Relaxed point defects in Li11Rh7Pd4Ga22 (C2/m)

Each is one defect in a periodic cell, named by the atoms that it adds and removes. Nearby atoms may have rearranged, and its site needn't be the most stable one. Unless it was free, the lattice is the bulk crystal's, which may come from another functional.

One interstitial H atom (Ga22HLi11Pd4Rh7), relaxed in r2SCAN with the lattice free:
45
Lattice="0.0002 6.2152 -0.0002 -2.4709 0.0003 9.1109 10.8304 -9.3231 -0.0081" pbc="T T T"
Rh 10.796 -6.217 0.004
Li 10.818 -3.109 0.002
Ga 8.747 -4.679 0.454
Ga 8.747 -1.539 0.454
Li 6.654 -3.109 0.721
Rh 6.665 -0.001 0.869
Ga 4.597 -1.567 1.254
Ga 4.597 1.564 1.254
Li 2.504 3.106 1.648
Pd 2.47 -0.001 1.663
Ga 0.384 1.575 2.057
Ga 0.384 4.638 2.057
Li 9.111 -6.217 2.525
Rh 9.21 -3.109 2.509
Ga 7.084 -4.591 2.849
Ga 7.084 -1.627 2.849
Rh 4.998 -3.109 3.309
Li 5.058 -0.001 3.29
Ga 2.968 -1.573 3.744
Ga 2.968 1.571 3.744
Li 0.881 -0.001 4.108
Pd 0.862 3.107 4.165
Ga -1.229 1.517 4.561
Ga -1.229 4.696 4.561
Pd 7.499 -6.216 4.939
Li 7.491 -3.109 4.98
Ga 5.398 -4.656 5.355
Ga 5.398 -1.561 5.355
Rh 3.355 -0.001 5.764
Li 3.309 -3.109 5.886
Ga 1.269 -1.488 6.242
Ga 1.269 1.486 6.242
Rh -0.828 -0.001 6.612
Li -0.741 3.107 6.587
Ga 8.013 -7.757 7.046
Ga 8.013 -4.676 7.046
Li 6.001 -6.216 7.427
Pd 5.94 -3.109 7.43
Ga 3.856 -4.855 7.857
Ga 3.856 -1.362 7.857
H 3.245 -3.109 7.966
Rh 1.616 -3.109 8.293
Li 1.637 -0.001 8.351
Ga -0.424 -1.583 8.673
Ga -0.424 1.581 8.673
